Relaxed structures from a DFT study of these cases:
- Cu on Ga's site with added H near the interface of amorphous Al2O3 on amorphous InGaZnO4
- Cu on Ga's site near the interface of amorphous Al2O3 on amorphous InGaZnO4

They can include metastable forms and reference structures, such as a clean host or a free molecule. Learned potentials proposed many of the starting structures, and made any amorphous part.

A periodic cell (Al52CuGa19HIn20O158Zn20, charge +2, net moment 1 μB), relaxed in HSE06:
271
Lattice="11 0 0 0 11 0 0 0 25.6374" pbc="T T T"
O 7.591 9.469 0.233
O 0.261 9.909 0.249
Ga 8.305 3.735 0.302
In 2.597 3.945 0.502
Zn 6.91 0.226 0.64
Zn 3.542 0.525 0.635
O 5.7 7.202 0.662
Ga 5.698 5.317 1.085
O 9.004 5.305 1.064
In 10.965 6.124 1.116
In 3.576 7.507 1.08
O 1.391 7.705 1.122
In 9.412 9.066 1.068
O 5.867 3.21 1.198
O 3.848 5.386 1.32
O 3.079 2.184 1.62
O 9.068 2.66 1.625
Zn 10.977 2.877 1.612
O 3.362 9.795 1.574
O 0.403 0.954 1.743
Zn 1.482 9.641 1.816
O 0.93 4.456 2.174
O 5.848 0.264 2.335
O 9.671 7.507 2.526
O 8.834 10.531 2.543
Ga 5.837 2.078 2.58
O 6.395 5.561 2.885
Zn 8.455 5.781 2.898
Ga 10.4 0.277 3.107
O 4.301 7.693 3.106
Ga 2.867 1.964 3.406
In 4.327 9.865 3.438
Zn 8.839 2.82 3.521
O 0.443 9.705 3.492
O 1.11 6.699 3.727
O 7.155 2.022 3.887
O 4.611 2.628 3.891
Ga 1.388 4.854 3.934
Ga 10.784 7.955 3.932
Zn 5.011 4.633 3.958
O 2.946 0.301 4.125
O 9.299 4.523 4.237
In 7.416 10.869 4.178
Zn 2.909 7.113 4.319
In 6.012 7.312 4.34
O 1.701 2.975 4.361
O 6.054 9.361 4.421
O 10.131 1.43 4.523
O 3.243 5.16 4.583
Zn 1.655 10.123 5.012
O 7.892 6.907 5.062
O 3.012 8.795 5.227
Ga 5.709 2.332 5.502
Zn 0.11 2.912 5.611
O 6.131 4.156 5.573
O 8.781 10.062 5.577
O 10.698 8.108 5.734
O 0.852 4.84 5.843
In 8.277 5.011 5.921
O 6.528 0.792 5.987
O 5.067 6.821 6.222
In 2.77 3.911 6.273
In 9.809 0.502 6.567
O 4.103 2.234 6.597
Zn 0.322 6.492 6.63
In 8.725 8.217 6.607
O 0.893 10.698 6.738
In 3.868 8.247 7.048
O 9.739 2.57 7.053
Zn 2.693 0.801 7.16
O 1.488 2.473 7.168
Zn 5.673 5.28 7.301
O 9.468 6.264 7.322
O 4.155 10.254 7.52
O 1.779 7.592 7.645
O 7.484 4.464 7.763
O 7.05 8.753 7.81
In 6.347 10.771 7.75
Ga 0.844 9.227 7.866
O 3.923 4.43 8.012
O 8.407 0.42 8.213
Ga 4.33 2.561 8.514
In 8.072 2.575 8.452
O 10.141 8.927 8.497
O 6.067 1.948 8.603
In 0.242 2.966 8.756
Zn 8.677 5.503 8.953
O 3.251 1.089 9.148
O 5.803 5.918 9.32
O 4.194 8.232 9.379
O 1.919 9.641 9.392
O 10.912 1.052 9.477
In 6.366 7.888 9.534
Ga 3.904 10.158 9.466
O 9.484 3.823 9.607
Zn 2.076 7.501 9.604
Ga 4.244 5.119 9.788
O 5.734 10.517 9.853
O 1.608 3.837 10.045
In 9.255 0.057 10.095
Zn 1.562 0.399 10.107
Ga 9.978 7.993 10.097
O 8.411 7.003 10.171
O 4.396 3.324 10.337
Zn 6.059 1.434 10.512
O 8.043 1.689 10.609
O 3.057 6.164 10.705
O 0.441 7.042 10.67
Ga 2.797 2.895 11.2
O 9.677 9.435 11.227
Cu 3.848 7.776 11.459
O 6.342 8.586 11.533
In 9.068 3.128 11.638
In 1.155 5.218 11.619
O 2.044 1.319 11.696
O 3.684 9.721 11.693
Zn 8.09 6.618 12.114
Zn 5.505 10.31 12.221
O 5.383 1.238 12.267
O 10.874 3.564 12.356
H 0.514 7.911 12.417
O 8.149 4.774 12.458
O 6.187 7.458 12.454
O 2.733 4.084 12.587
O 10.15 0.501 12.864
Ga 0.896 1.132 13.09
Ga 9.838 9.526 13.156
O 3.312 7.633 13.3
O 0.459 8.374 13.277
Ga 2.822 9.428 13.322
O 8.586 8.06 13.36
O 0.453 5.683 13.562
Ga 6.09 2.062 13.685
O 7.946 2.299 13.718
Zn 4.065 4.398 13.821
O 5.916 3.88 13.911
Ga 6.905 8.339 14.048
O 1.707 10.717 13.962
Al 0.042 4.026 14.136
Al 7.778 4.189 14.082
O 6.369 10.104 14.072
O 0.783 2.386 14.375
Al 0.617 7.062 14.587
In 9.35 1.108 14.898
O 9.418 3.939 14.947
O 9.608 10.029 14.925
O 7.477 5.705 15.046
O 3.41 9.358 15.146
Al 3.716 7.571 15.211
O 5.363 1.47 15.324
O 4.156 5.766 15.279
O 5.764 7.627 15.369
O 2.037 6.854 15.551
O 3.168 3.472 15.681
O 10.301 7.263 15.715
Al 2.119 10.442 15.734
Al 6.196 10.921 15.652
O 0.793 4.325 15.909
Al 5.838 5.783 15.871
Al 2.464 5.141 16.048
Al 1.399 2.562 16.071
Al 8.731 6.512 16.064
O 7.774 0.457 16.221
O 2.291 1.071 16.301
Al 9.945 8.976 16.316
Al 4.645 2.771 16.392
O 8.209 8.222 16.387
O 0.681 9.588 16.372
O 10.516 1.961 16.547
O 5.767 4.142 16.71
Al 9.694 3.59 16.755
O 5.62 9.774 16.846
Al 6.558 8.217 17.026
O 8.912 5.198 17.247
O 8.033 2.887 17.334
O 3.95 7.696 17.303
O 6.62 6.371 17.467
Al 7.233 4.43 17.683
O 2.819 10.238 17.676
Al 7.865 1.208 17.812
O 2.499 5.282 17.808
O 4.326 2.009 17.922
Al 4.249 9.329 17.854
O 1.567 2.661 18.015
Al 2.671 1.131 18.143
Al 1.101 9.622 18.087
Al 2.77 6.917 18.375
O 10.176 9.129 18.386
O 10.342 3.57 18.506
Al 10.895 1.829 18.612
O 1.408 7.996 18.62
O 6.478 0.569 18.679
O 9.331 0.836 18.725
Al 1.173 4.356 18.665
O 0.903 0.248 18.786
O 6.762 8.508 18.778
O 0.132 5.792 18.879
Al 9.47 5.099 19.242
Al 7.225 6.803 19.236
Al 10.723 7.469 19.28
O 7.479 4.801 19.394
O 8.97 6.891 19.36
Al 5.13 1.559 19.487
O 4.563 9.376 19.643
Al 9.481 10.315 19.601
Al 6.382 10.002 19.83
O 3.362 0.941 19.868
O 3.494 6.742 19.966
O 1.902 4.274 20.345
O 0.477 1.948 20.403
O 5.968 6.425 20.432
O 5.996 2.844 20.466
O 8.017 10.2 20.499
Al 0.983 0.228 20.689
Al 6.156 4.654 20.85
Al 4.858 7.8 20.775
O 2.092 9.8 20.828
O 5.57 0.396 20.897
Al 3.772 10.524 20.939
O 9.791 4.743 20.953
O 0.127 7.513 21.001
O 10.477 10.345 21.011
Al 2.967 5.499 21.094
Al 1.306 3.02 21.47
O 6.204 8.844 21.468
O 4.382 4.588 21.674
Al 6.61 1.698 21.827
Al 0.066 5.816 21.828
Al 1.681 8.207 21.776
O 3.613 8.261 22.02
Al 7.613 9.652 22.135
O 8.276 2.365 22.242
O 1.827 6.308 22.162
O 7.203 4.868 22.342
Al 8.893 4.222 22.407
O 0.981 0.502 22.492
O 2.688 2.468 22.502
O 0.441 3.989 22.632
O 3.862 10.956 22.749
Al 10.614 10.251 22.834
Al 4.144 3.367 22.935
O 7.011 0.133 23.007
O 9.077 9.089 22.965
O 5.614 2.406 23.137
O 9.793 5.962 23.091
Al 2.448 0.858 23.29
O 0.784 8.893 23.268
O 5.046 6.478 23.62
Al 4.151 7.937 23.649
Al 6.587 5.775 23.741
Al 5.357 10.856 23.714
Al 9.282 7.482 23.762
Al 8.704 1.724 23.855
O 9.998 0.528 24.157
O 9.323 3.547 24.201
O 7.591 7.182 24.205
O 5.371 9.155 24.249
Al 0.113 3.909 24.326
O 4.069 3.474 24.698
O 2.832 8.06 24.775
O 2.124 0.512 24.942
Al 5.722 2.651 25.035
Al 1.047 8.411 25.007
O 6.691 4.622 25.129
O 5.203 0.816 25.217
O 7.512 1.966 25.172
O 1.022 5.107 25.214
O 10.28 7.671 25.219
Al 6.555 8.232 25.2
O 0.564 2.55 25.338
Al 0.425 0.729 25.494

A periodic cell (Al52CuGa19HIn20O158Zn20, charge +2, net moment 1 μB), relaxed in HSE06:
271
Lattice="11 0 0 0 11 0 0 0 25.6374" pbc="T T T"
O 7.558 9.403 0.241
O 0.234 9.869 0.222
Ga 8.294 3.668 0.294
In 2.552 3.873 0.468
Zn 6.882 0.168 0.623
Zn 3.507 0.514 0.607
O 5.706 7.155 0.71
Ga 5.656 5.225 0.986
In 10.934 6.074 1.04
In 9.399 9.007 1.028
O 8.981 5.224 1.101
In 3.516 7.421 1.051
O 1.362 7.663 1.092
O 5.811 3.095 1.172
O 3.818 5.314 1.268
O 3.306 9.806 1.537
O 3.071 2.142 1.649
O 9.075 2.573 1.586
Zn 10.98 2.847 1.641
O 0.383 0.906 1.731
Zn 1.447 9.591 1.786
O 0.91 4.466 2.149
O 5.815 0.161 2.366
O 9.758 7.44 2.45
O 8.809 10.426 2.547
Ga 5.737 1.995 2.575
O 6.363 5.368 2.747
Zn 8.561 5.681 2.961
O 4.231 7.686 3.015
Ga 10.385 0.184 3.075
Ga 2.786 1.923 3.43
In 4.228 9.841 3.383
Zn 8.774 2.713 3.451
O 0.476 9.66 3.501
O 1.26 6.714 3.792
In 6.108 7.21 3.803
O 7.096 1.949 3.853
O 4.555 2.529 3.942
Zn 4.957 4.541 3.859
Ga 1.433 4.856 3.907
Ga 10.861 7.882 3.86
O 2.915 0.295 4.229
In 7.352 10.846 4.158
O 1.587 2.958 4.287
O 9.369 4.323 4.29
O 10.074 1.343 4.465
Zn 3.084 7.025 4.537
O 5.983 9.268 4.462
O 3.244 5.043 4.586
O 7.924 6.72 4.691
Zn 1.656 10.015 5.085
O 3.139 8.817 5.218
Zn 10.96 3.018 5.431
O 6.196 4.099 5.391
Ga 5.686 2.308 5.53
O 10.481 8.001 5.618
O 8.64 10.063 5.6
O 5.194 6.82 5.686
O 0.804 4.829 5.832
In 8.236 4.776 5.931
O 6.438 0.743 6.013
In 8.479 8.095 6.276
In 4.916 8.731 6.346
In 9.861 0.507 6.448
In 2.696 3.976 6.413
Zn 0.021 6.401 6.571
O 0.771 10.53 6.74
O 4.224 2.428 6.833
O 9.718 2.683 6.943
Zn 5.613 5.34 6.865
Zn 2.689 0.846 7.036
O 1.491 2.374 7.096
O 9.073 6.253 7.248
O 4.231 10.412 7.345
O 6.767 8.718 7.512
O 7.231 4.232 7.731
O 3.848 5.157 7.655
O 1.234 7.334 7.753
In 6.682 10.799 7.853
Ga 0.679 9.068 7.975
O 8.62 0.576 8.117
In 0.108 2.975 8.599
Ga 4.482 2.25 8.692
In 8.035 2.561 8.659
O 10.002 9.097 8.787
O 6.119 1.543 8.974
Zn 8.228 5.562 8.97
Ga 3.566 10.08 9.043
O 6.13 6.182 9.136
O 3.247 0.956 9.186
Zn 1.565 6.153 9.196
Ga 4.569 5.299 9.336
O 1.787 9.745 9.273
O 9.401 3.921 9.563
O 1.508 4.169 9.575
O 4.559 8.746 9.662
O 10.877 1.28 9.821
In 6.542 8.154 9.798
O 4.236 3.558 9.964
O 7.132 10.169 10.025
In 9.255 10.906 10.067
Zn 1.529 0.438 10.219
O 3.332 6.329 10.259
O 8.369 7.096 10.321
Ga 9.989 8.017 10.304
O 0.329 6.841 10.581
O 8.198 1.676 10.7
Ga 2.544 3.388 10.923
Zn 6.459 0.841 10.963
H 3.193 5.724 11.064
Cu 3.608 8.084 11.171
O 9.915 9.477 11.487
In 9.493 3.044 11.607
O 2.151 1.722 11.675
O 2.998 9.841 11.757
O 2.899 4.717 12.124
O 5.735 7.906 12.149
In 1.113 5.943 12.229
Zn 7.938 6.379 12.174
O 5.192 1.474 12.265
O 0.181 3.964 12.362
O 8.335 4.574 12.448
O 5.892 6.465 12.352
Zn 3.635 0.452 12.489
O 2.728 7.331 12.7
O 10.149 1.322 12.902
Ga 0.949 1.429 13.127
Zn 4.351 5.426 13.148
O 8.27 7.956 13.303
Ga 2.164 9.066 13.251
Ga 9.727 9.122 13.297
O 0.434 8.38 13.672
Ga 5.855 2.298 13.752
Ga 6.565 8.531 13.805
O 7.663 2.323 13.892
O 1.848 10.956 13.85
O 5.835 4.188 13.953
Al 7.901 4.118 14.077
O 0.355 5.79 14.094
O 6.3 10.273 14.062
Al 0.091 4.072 14.228
O 1.146 2.672 14.393
O 9.549 10.124 14.799
In 9.226 1.22 14.868
O 9.489 3.705 14.919
O 3.127 9.116 14.93
Al 0.554 7.219 15.048
O 7.6 5.619 15.057
O 4.039 5.8 15.136
O 5.687 7.578 15.247
O 5.26 1.552 15.358
Al 5.819 5.491 15.403
Al 6.18 -0.001 15.631
Al 3.739 7.561 15.563
Al 2.105 10.456 15.636
O 3.101 3.485 15.897
O 2.039 6.877 15.868
O 10.16 7.374 16.032
Al 2.443 5.104 16.124
Al 1.454 2.564 16.162
O 0.701 4.301 16.202
O 7.763 0.455 16.261
O 2.316 1.037 16.315
Al 8.534 6.617 16.283
O 8.088 8.418 16.343
Al 9.784 9.136 16.331
O 0.616 9.654 16.293
O 10.583 1.909 16.536
Al 4.589 2.812 16.474
O 5.741 4.184 16.681
O 5.498 9.794 16.748
Al 9.821 3.589 16.761
Al 6.455 8.227 16.922
O 8.98 5.155 17.246
O 8.047 2.89 17.312
O 6.845 6.427 17.36
O 4.022 7.704 17.386
Al 7.258 4.458 17.593
O 2.809 10.171 17.622
Al 7.856 1.231 17.83
O 2.557 5.256 17.892
Al 4.277 9.368 17.928
O 4.328 1.989 17.975
Al 1.063 9.623 18.006
O 1.584 2.598 18.088
Al 2.671 1.086 18.158
Al 2.729 6.913 18.387
O 10.145 9.177 18.354
O 10.356 3.53 18.546
Al 10.906 1.798 18.619
Al 1.16 4.331 18.637
O 1.375 8.01 18.573
O 6.468 0.543 18.691
O 9.321 0.846 18.744
O 6.637 8.517 18.718
O 0.914 0.205 18.791
O 0.136 5.784 18.881
Al 9.459 5.088 19.182
Al 7.204 6.824 19.167
Al 10.704 7.468 19.225
O 7.442 4.804 19.333
O 8.954 6.91 19.289
Al 5.127 1.537 19.512
Al 9.474 10.32 19.599
O 4.537 9.383 19.695
Al 6.374 9.989 19.831
O 3.358 0.892 19.885
O 3.45 6.762 19.983
O 0.46 1.887 20.417
O 1.863 4.251 20.351
O 5.953 6.42 20.383
O 5.995 2.828 20.471
O 8.01 10.149 20.486
Al 0.978 0.18 20.689
Al 6.172 4.647 20.793
Al 4.844 7.781 20.77
O 5.578 0.381 20.922
O 9.746 4.757 20.906
O 2.087 9.76 20.855
O 0.11 7.506 20.959
O 10.461 10.315 21.014
Al 3.753 10.499 20.968
Al 2.939 5.473 21.075
Al 1.274 2.988 21.455
O 6.196 8.814 21.475
O 4.37 4.583 21.664
Al 6.607 1.687 21.823
Al 0.03 5.808 21.759
Al 1.667 8.166 21.76
O 3.609 8.21 22.035
O 1.785 6.269 22.147
Al 7.609 9.623 22.128
O 8.275 2.335 22.234
O 7.204 4.837 22.307
Al 8.911 4.189 22.376
O 0.973 0.456 22.497
O 2.664 2.454 22.496
O 0.336 3.906 22.599
Al 10.608 10.215 22.827
O 3.851 10.93 22.763
Al 4.132 3.346 22.912
O 7.02 0.1 23.018
O 9.064 9.054 22.964
O 5.6 2.375 23.131
O 9.782 5.925 23.061
Al 2.434 0.842 23.284
O 0.766 8.847 23.254
Al 6.589 5.715 23.716
O 5.048 6.432 23.693
Al 9.266 7.439 23.73
Al 4.144 7.888 23.653
Al 5.356 10.802 23.702
Al 8.679 1.676 23.843
O 9.986 0.498 24.155
O 9.294 3.508 24.215
O 7.587 7.119 24.205
O 5.363 9.104 24.246
Al 0.084 3.861 24.304
O 4.043 3.415 24.683
O 2.817 8.018 24.765
O 2.096 0.497 24.932
Al 5.698 2.579 25.015
Al 1.029 8.37 24.981
O 6.671 4.544 25.103
O 5.188 0.753 25.211
O 7.491 1.903 25.166
O 1.009 5.069 25.159
O 10.262 7.622 25.185
Al 6.532 8.159 25.193
O 0.563 2.529 25.351
Al 0.398 0.7 25.482

A periodic cell (Al52CuGa19HIn20O158Zn20, charge +1), relaxed in HSE06:
271
Lattice="11 0 0 0 11 0 0 0 25.6374" pbc="T T T"
O 7.581 9.461 0.208
O 0.259 9.901 0.225
Ga 8.298 3.733 0.297
In 2.578 3.933 0.499
Zn 6.929 0.229 0.638
O 5.684 7.193 0.624
Zn 3.546 0.534 0.655
Ga 5.686 5.305 1.032
In 9.406 9.055 1.038
O 8.988 5.301 1.062
In 10.957 6.115 1.143
In 3.559 7.496 1.051
O 1.381 7.7 1.112
O 5.851 3.208 1.162
O 3.839 5.373 1.295
O 3.065 2.188 1.634
O 9.073 2.645 1.597
Zn 10.98 2.868 1.614
O 3.338 9.814 1.581
O 0.399 0.94 1.727
Zn 1.463 9.634 1.809
O 0.921 4.445 2.178
O 5.842 0.268 2.316
Ga 5.812 2.085 2.548
O 9.674 7.51 2.501
O 8.809 10.544 2.468
O 6.373 5.542 2.812
Zn 8.45 5.774 2.908
O 4.264 7.678 3.039
Ga 10.377 0.256 3.074
Ga 2.843 1.978 3.425
Zn 8.866 2.801 3.503
O 0.418 9.693 3.483
In 4.262 9.845 3.46
O 1.078 6.663 3.721
O 7.151 2.05 3.83
O 4.598 2.622 3.867
Zn 4.942 4.639 3.875
Ga 10.774 7.936 3.93
Ga 1.317 4.816 3.978
In 7.382 10.878 4.106
O 2.927 0.326 4.169
O 9.36 4.503 4.196
In 6.024 7.296 4.179
Zn 2.911 7.048 4.275
O 1.622 2.944 4.353
O 6.035 9.346 4.364
O 10.107 1.393 4.49
O 3.184 5.096 4.565
O 7.892 6.828 4.923
Zn 1.609 10.143 5.025
O 2.957 8.792 5.106
O 6.147 4.205 5.429
Ga 5.754 2.373 5.454
O 8.746 10.011 5.465
Zn 0.175 2.835 5.684
O 10.628 8.06 5.725
O 6.579 0.827 5.93
O 0.846 4.835 5.916
In 8.31 4.944 5.88
O 4.963 6.801 5.944
In 2.787 3.985 6.386
In 9.811 0.415 6.486
In 8.633 8.152 6.475
O 4.215 2.325 6.611
Zn 0.273 6.495 6.708
O 0.866 10.664 6.748
In 3.86 8.235 6.887
Zn 5.611 5.265 7.037
Zn 2.826 0.881 7.096
O 9.85 2.446 7.082
O 1.575 2.46 7.213
O 9.354 6.255 7.316
O 4.184 10.318 7.319
O 7.534 4.157 7.602
O 1.752 7.611 7.625
In 6.397 10.729 7.643
O 7.033 8.724 7.695
Ga 0.89 9.239 7.944
O 4.005 4.479 8.045
O 8.463 0.298 8.145
In 8.131 2.41 8.5
Ga 4.491 2.621 8.554
O 6.113 1.723 8.698
O 10.209 9.032 8.673
In 0.239 2.98 8.793
O 6.072 5.931 8.785
Zn 8.427 5.406 8.897
O 4.19 8.166 8.983
O 3.405 1.095 9.138
Ga 3.943 10.107 9.208
O 2.048 9.709 9.385
In 6.305 7.897 9.472
O 10.969 1.077 9.589
O 9.41 3.734 9.627
Zn 2.335 7.484 9.617
O 5.745 10.162 9.818
Ga 4.701 5.276 9.877
Zn 1.694 0.523 10.034
O 1.676 3.856 9.999
In 9.404 10.852 9.985
O 8.405 7.001 10.126
Ga 10.054 7.851 10.122
O 4.583 3.433 10.323
O 0.576 6.904 10.417
Zn 6.183 1.026 10.581
O 8.113 1.411 10.607
O 3.313 6.22 10.822
Ga 2.936 3.007 11.116
O 5.796 6.483 11.146
O 9.747 9.308 11.306
In 1.226 5.277 11.602
O 2.179 1.408 11.695
In 9.145 2.858 11.706
Zn 7.722 6.358 11.91
O 3.253 10.034 11.973
H 2.949 10.976 11.965
Cu 4.418 7.15 12.06
O 10.887 3.724 12.248
O 5.329 1.134 12.288
O 8.078 4.564 12.394
O 2.808 4.142 12.521
O 5.561 8.399 12.623
Zn 5.078 10.275 12.73
O 10.108 1.122 12.807
Ga 0.919 1.339 13.059
Ga 9.775 8.978 13.116
O 8.294 7.785 13.234
O 3.186 7.514 13.331
Ga 2.245 9.184 13.334
O 0.521 8.333 13.417
O 0.625 5.635 13.636
Ga 5.999 2.022 13.707
O 7.822 2.258 13.834
O 5.82 3.84 13.935
Zn 3.967 4.34 13.922
Al 0.007 4.048 14.016
Ga 6.762 8.424 14.037
O 1.479 10.824 13.962
Al 7.722 4.126 14.061
O 6.435 10.234 14.239
O 1.006 2.624 14.328
Al 0.625 7.026 14.616
O 9.47 9.95 14.622
In 9.306 1.064 14.806
O 9.428 3.976 14.864
O 7.398 5.636 15.049
O 3.117 9.293 15.084
O 4.095 5.773 15.328
Al 3.635 7.575 15.291
O 5.362 1.49 15.42
O 5.696 7.637 15.388
O 10.196 7.272 15.602
O 3.128 3.496 15.749
O 1.97 6.848 15.69
Al 1.95 10.496 15.684
Al 6.247 10.991 15.809
Al 5.784 5.776 15.89
Al 8.647 6.501 16.027
Al 1.35 2.569 16.087
Al 2.396 5.135 16.125
Al 9.823 9.004 16.092
O 0.695 4.323 16.162
O 7.893 0.361 16.314
O 2.256 1.083 16.306
O 8.15 8.251 16.335
O 10.511 1.948 16.412
Al 4.613 2.79 16.447
O 0.462 9.709 16.382
Al 9.793 3.632 16.677
O 5.729 4.155 16.769
O 5.541 9.792 16.874
Al 6.501 8.236 17.02
O 8.917 5.204 17.212
O 8.059 2.885 17.262
O 3.919 7.713 17.31
O 6.631 6.396 17.443
Al 7.262 4.406 17.642
O 2.711 10.219 17.662
Al 7.919 1.241 17.837
O 2.525 5.273 17.874
Al 4.161 9.352 17.864
O 4.275 1.997 17.952
O 1.53 2.627 18.064
Al 0.968 9.627 18.09
Al 2.621 1.103 18.155
Al 2.728 6.932 18.378
O 10.312 3.553 18.504
O 10.163 9.133 18.542
Al 1.137 4.36 18.628
O 1.363 8 18.583
O 6.484 0.601 18.653
Al 10.896 1.849 18.709
O 0.869 0.251 18.837
O 9.342 0.883 18.799
O 6.759 8.519 18.767
O 0.105 5.795 18.878
Al 9.455 5.086 19.233
Al 7.21 6.803 19.209
Al 10.685 7.477 19.293
O 7.468 4.778 19.362
O 8.944 6.868 19.374
Al 5.109 1.549 19.488
O 4.542 9.378 19.636
Al 9.475 10.344 19.659
Al 6.372 10.005 19.811
O 3.336 0.91 19.881
O 3.465 6.773 19.969
O 1.868 4.289 20.339
O 5.947 6.414 20.394
O 0.463 1.947 20.47
O 5.982 2.833 20.462
O 7.988 10.227 20.511
Al 0.973 0.222 20.733
Al 6.147 4.645 20.813
Al 4.848 7.797 20.761
O 2.064 9.784 20.847
O 5.561 0.385 20.881
O 9.787 4.72 20.947
O 0.115 7.496 21.01
Al 3.749 10.497 20.951
Al 2.951 5.503 21.073
O 10.446 10.386 21.08
Al 1.312 3.043 21.481
O 6.198 8.827 21.454
O 4.368 4.586 21.646
Al 6.6 1.686 21.819
Al 0.065 5.801 21.822
Al 1.665 8.197 21.779
O 3.613 8.282 22.012
Al 7.595 9.647 22.134
O 8.264 2.36 22.239
O 1.831 6.31 22.166
O 7.19 4.866 22.31
Al 8.878 4.219 22.394
O 0.993 0.482 22.537
O 2.689 2.471 22.5
O 0.455 4.01 22.643
O 3.861 10.959 22.751
Al 4.141 3.378 22.922
Al 10.604 10.25 22.871
O 6.989 0.127 23.003
O 9.056 9.086 22.977
O 5.606 2.41 23.125
O 9.777 5.951 23.079
Al 2.46 0.869 23.307
O 0.763 8.872 23.272
O 5.032 6.466 23.588
Al 4.143 7.929 23.635
Al 6.577 5.771 23.709
Al 5.347 10.848 23.719
Al 9.274 7.472 23.751
Al 8.703 1.732 23.852
O 9.987 0.531 24.171
O 9.319 3.545 24.19
O 7.579 7.173 24.182
O 5.359 9.145 24.236
Al 0.104 3.922 24.329
O 4.057 3.475 24.686
O 2.822 8.051 24.759
O 2.136 0.526 24.958
Al 5.712 2.643 25.014
Al 1.034 8.392 25.002
O 6.687 4.616 25.093
O 5.197 0.814 25.212
O 7.504 1.964 25.159
O 1.008 5.118 25.222
O 10.267 7.655 25.211
Al 6.549 8.226 25.179
O 0.569 2.556 25.33
Al 0.43 0.731 25.49
